Relaxed structures: R-3m Ti5Al2C3(0001) on P63/mmc Ru(0001)

3 cells of Ti5Al2C3(0001) on 4 of Ru(0001), with [1-100] along [11-20]; the film is strained by +1.8% and +1.8% in the plane and −0.9% along its normal. The learned potential PET-MAD placed the film on the substrate, for up to three pairs of terminations. DFT then relaxed up to 6 Å on each side of the interface, with the rest of the substrate held and the rest of the film rigid, and the same atoms of each slab alone.

The interface (6 Al, 9 C, 24 Ru and 15 Ti atoms), relaxed in r2SCAN+rVV10:
54
Lattice="5.3983 0 0 -2.6992 4.6751 0 0 0 40.32" pbc="T T F"
Ru 0.001 1.557 6.908
Ru 2.7 1.557 6.908
Ru -1.349 3.895 6.908
Ru 1.35 3.895 6.908
Ru 1.35 0.779 8.961
Ru 4.049 0.779 8.961
Ru 0 3.117 8.961
Ru 2.699 3.117 8.961
Ru -0.001 1.557 11.112
Ru 2.699 1.557 11.112
Ru -1.35 3.895 11.112
Ru 1.349 3.895 11.112
Ru 4.043 0.788 13.248
Ru -0.013 3.125 13.247
Ru 2.691 3.119 13.244
Ru 1.341 0.786 13.256
Ru 0.001 1.573 15.353
Ru 2.701 1.557 15.354
Ru -1.363 3.894 15.351
Ru 1.347 3.902 15.351
Ru 1.341 0.771 17.484
Ru 4.123 0.777 17.461
Ru 2.636 3.061 17.46
Ru -0.022 3.21 17.462
Ti 3.08 0.769 19.762
Ti 0.459 2.27 19.762
Ti -2.23 3.922 19.765
C 4.917 0.758 20.853
C 2.242 2.337 20.856
C -0.452 3.864 20.854
Ti 1.337 0.762 22.139
Ti 4.035 2.321 22.121
Ti 1.337 3.879 22.117
C 3.133 0.764 23.415
C 0.439 2.318 23.416
C 3.14 3.883 23.416
Ti 4.935 0.761 24.476
Ti 2.235 2.319 24.476
Ti -0.464 3.877 24.476
Al 1.338 0.76 26.749
Al 4.037 2.318 26.749
Al 1.338 3.877 26.749
Ti 4.938 0.757 28.983
Ti 2.239 2.315 28.983
Ti -0.46 3.874 28.983
C 3.138 0.757 30.113
C 0.439 2.315 30.113
C 3.138 3.873 30.113
Ti 1.339 0.757 31.259
Ti 4.038 2.315 31.259
Ti 1.339 3.874 31.259
Al 4.946 0.757 33.466
Al 2.247 2.316 33.466
Al -0.452 3.874 33.466

The strained slab of R-3m Ti5Al2C3(0001) alone (6 Al, 9 C and 15 Ti atoms), relaxed in r2SCAN+rVV10:
30
Lattice="5.3983 0 0 -2.6992 4.6751 0 0 0 26.88" pbc="T T F"
Ti 3.157 0.777 6.608
Ti 0.457 2.336 6.608
Ti -2.242 3.894 6.608
C -0.444 0.775 7.598
C 2.256 2.333 7.598
C -0.444 3.892 7.598
Ti 1.356 0.775 8.924
Ti -1.343 2.334 8.924
Ti 1.356 3.892 8.924
C 3.156 0.776 10.194
C 0.457 2.334 10.194
C -2.242 3.893 10.194
Ti -0.444 0.774 11.249
Ti 2.255 2.332 11.249
Ti -0.444 3.891 11.249
Al 1.358 0.773 13.521
Al -1.341 2.332 13.521
Al 1.358 3.89 13.521
Ti -0.441 0.77 15.755
Ti 2.258 2.329 15.755
Ti -0.441 3.887 15.755
C 3.158 0.77 16.886
C 0.459 2.328 16.886
C -2.24 3.887 16.886
Ti 1.358 0.77 18.031
Ti -1.341 2.329 18.031
Ti 1.358 3.887 18.031
Al -0.432 0.771 20.239
Al 2.267 2.329 20.239
Al -0.432 3.887 20.239

The interface (6 Al, 9 C, 24 Ru and 15 Ti atoms), relaxed in r2SCAN+rVV10:
54
Lattice="5.3983 0 0 -2.6992 4.6751 0 0 0 40.32" pbc="T T F"
Ru 0.001 1.557 7.052
Ru 2.7 1.557 7.052
Ru -1.349 3.895 7.052
Ru 1.35 3.895 7.052
Ru 1.35 0.779 9.105
Ru 4.049 0.779 9.105
Ru 0 3.117 9.105
Ru 2.699 3.117 9.105
Ru -0.001 1.557 11.256
Ru 2.699 1.557 11.256
Ru -1.35 3.895 11.256
Ru 1.349 3.895 11.256
Ru 1.335 0.785 13.389
Ru 4.04 0.779 13.39
Ru -0.01 3.12 13.406
Ru 2.693 3.123 13.389
Ru -0.015 1.552 15.509
Ru 2.692 1.56 15.499
Ru -1.36 3.913 15.511
Ru 1.355 3.894 15.508
Ru 1.345 0.819 17.584
Ru 4.01 0.769 17.582
Ru -0.011 3.121 17.61
Ru 2.712 3.101 17.581
Al -0.187 1.564 19.689
Al 1.424 3.748 19.689
Al -1.279 4.05 19.689
Ti 2.682 1.567 21.861
Ti 5.381 0.006 21.998
Ti -0.018 3.123 22.011
C 3.571 0.025 23.088
C 0.902 1.564 23.086
C 3.571 3.106 23.089
Ti 1.786 0.017 24.216
Ti 4.471 1.565 24.217
Ti 1.79 3.116 24.217
Al 5.384 0.01 26.472
Al 2.684 1.569 26.472
Al -0.015 3.127 26.472
Ti 1.782 0.009 28.746
Ti 4.481 1.568 28.746
Ti 1.782 3.126 28.746
C 3.583 0.009 29.799
C 0.883 1.567 29.799
C 3.583 3.126 29.799
Ti 5.381 0.009 31.059
Ti 2.682 1.567 31.059
Ti -0.017 3.126 31.059
C 1.783 0.008 32.387
C 4.482 1.566 32.387
C 1.783 3.125 32.387
Ti 3.582 0.008 33.354
Ti 0.883 1.567 33.354
Ti 3.582 3.125 33.354

The strained slab of R-3m Ti5Al2C3(0001) alone (6 Al, 9 C and 15 Ti atoms), relaxed in r2SCAN+rVV10:
30
Lattice="5.3983 0 0 -2.6992 4.6751 0 0 0 26.88" pbc="T T F"
Al 1.794 0.004 6.641
Al 4.493 1.562 6.641
Al 1.793 3.12 6.641
Ti 5.389 0 8.835
Ti 2.69 1.558 8.836
Ti -0.009 3.117 8.836
C 3.59 0 9.985
C 0.891 1.558 9.985
C 3.59 3.116 9.985
Ti 1.791 0.002 11.105
Ti 4.491 1.56 11.106
Ti 1.791 3.119 11.105
Al 5.39 0.002 13.358
Al 2.691 1.56 13.358
Al -0.008 3.119 13.358
Ti 1.788 0.001 15.632
Ti 4.488 1.56 15.632
Ti 1.788 3.118 15.632
C 3.589 0.001 16.685
C 0.89 1.559 16.685
C 3.589 3.118 16.685
Ti 5.388 0.001 17.945
Ti 2.688 1.559 17.945
Ti -0.011 3.118 17.945
C 1.789 0 19.273
C 4.488 1.558 19.273
C 1.789 3.117 19.273
Ti 3.588 0 20.241
Ti 0.889 1.558 20.241
Ti 3.588 3.117 20.241

The interface (6 Al, 9 C, 24 Ru and 15 Ti atoms), relaxed in r2SCAN+rVV10:
54
Lattice="5.3983 0 0 -2.6992 4.6751 0 0 0 40.32" pbc="T T F"
Ru 0.001 1.557 7.025
Ru 2.7 1.557 7.025
Ru -1.349 3.895 7.025
Ru 1.35 3.895 7.025
Ru 1.35 0.779 9.077
Ru 4.049 0.779 9.077
Ru 0 3.117 9.077
Ru 2.699 3.117 9.077
Ru -0.001 1.557 11.229
Ru 2.699 1.557 11.229
Ru -1.35 3.895 11.229
Ru 1.349 3.895 11.229
Ru 1.341 0.777 13.361
Ru 4.046 0.785 13.363
Ru -0.008 3.12 13.379
Ru 2.684 3.124 13.361
Ru 0.013 1.55 15.479
Ru 2.695 1.56 15.468
Ru -1.373 3.888 15.482
Ru 1.345 3.915 15.479
Ru 1.376 0.763 17.553
Ru 4.043 0.823 17.554
Ru -0.006 3.118 17.579
Ru 2.654 3.098 17.554
Al 0.214 1.562 19.663
Al -1.467 3.708 19.663
Al 1.23 4.087 19.663
Ti 2.69 1.56 21.861
Ti 5.39 0.003 21.983
Ti -0.009 3.119 21.994
C 1.801 0.023 23.004
C 4.464 1.559 23.003
C 1.803 3.097 23.002
Ti 3.586 0.01 24.285
Ti 0.9 1.558 24.285
Ti 3.584 3.11 24.285
C 5.389 0.001 25.568
C 2.69 1.56 25.568
C -0.009 3.118 25.568
Ti 1.79 0.001 26.625
Ti 4.489 1.56 26.625
Ti 1.79 3.118 26.625
Al 3.592 0.001 28.898
Al 0.892 1.559 28.898
Al 3.592 3.117 28.898
Ti 4.49 1.555 31.139
Ti 1.791 3.113 31.139
Ti -0.909 4.671 31.139
C 2.691 1.555 32.275
C -0.008 3.113 32.275
C 2.691 4.672 32.275
Ti 0.891 1.555 33.382
Ti 3.591 3.113 33.382
Ti 0.891 4.672 33.382

The strained slab of R-3m Ti5Al2C3(0001) alone (6 Al, 9 C and 15 Ti atoms), relaxed in r2SCAN+rVV10:
30
Lattice="5.3983 0 0 -2.6992 4.6751 0 0 0 26.88" pbc="T T F"
Al 0.901 1.551 6.604
Al 3.6 3.109 6.604
Al 0.901 4.667 6.604
Ti 2.701 1.554 8.823
Ti 0.002 3.112 8.823
Ti 2.701 4.67 8.823
C 4.499 1.551 9.894
C 1.8 3.109 9.894
C -0.9 4.668 9.894
Ti 0.9 1.551 11.168
Ti 3.599 3.109 11.168
Ti 0.9 4.668 11.168
C 2.7 1.552 12.456
C 0 3.11 12.456
C 2.7 4.668 12.456
Ti 4.498 1.552 13.514
Ti 1.799 3.11 13.514
Ti -0.9 4.668 13.514
Al 0.902 1.551 15.786
Al 3.601 3.109 15.786
Al 0.902 4.668 15.786
Ti 4.499 1.547 18.027
Ti 1.8 3.105 18.027
Ti -0.899 4.663 18.027
C 2.7 1.547 19.164
C 0.001 3.105 19.164
C 2.7 4.664 19.164
Ti 0.901 1.547 20.27
Ti 3.6 3.105 20.27
Ti 0.901 4.664 20.27
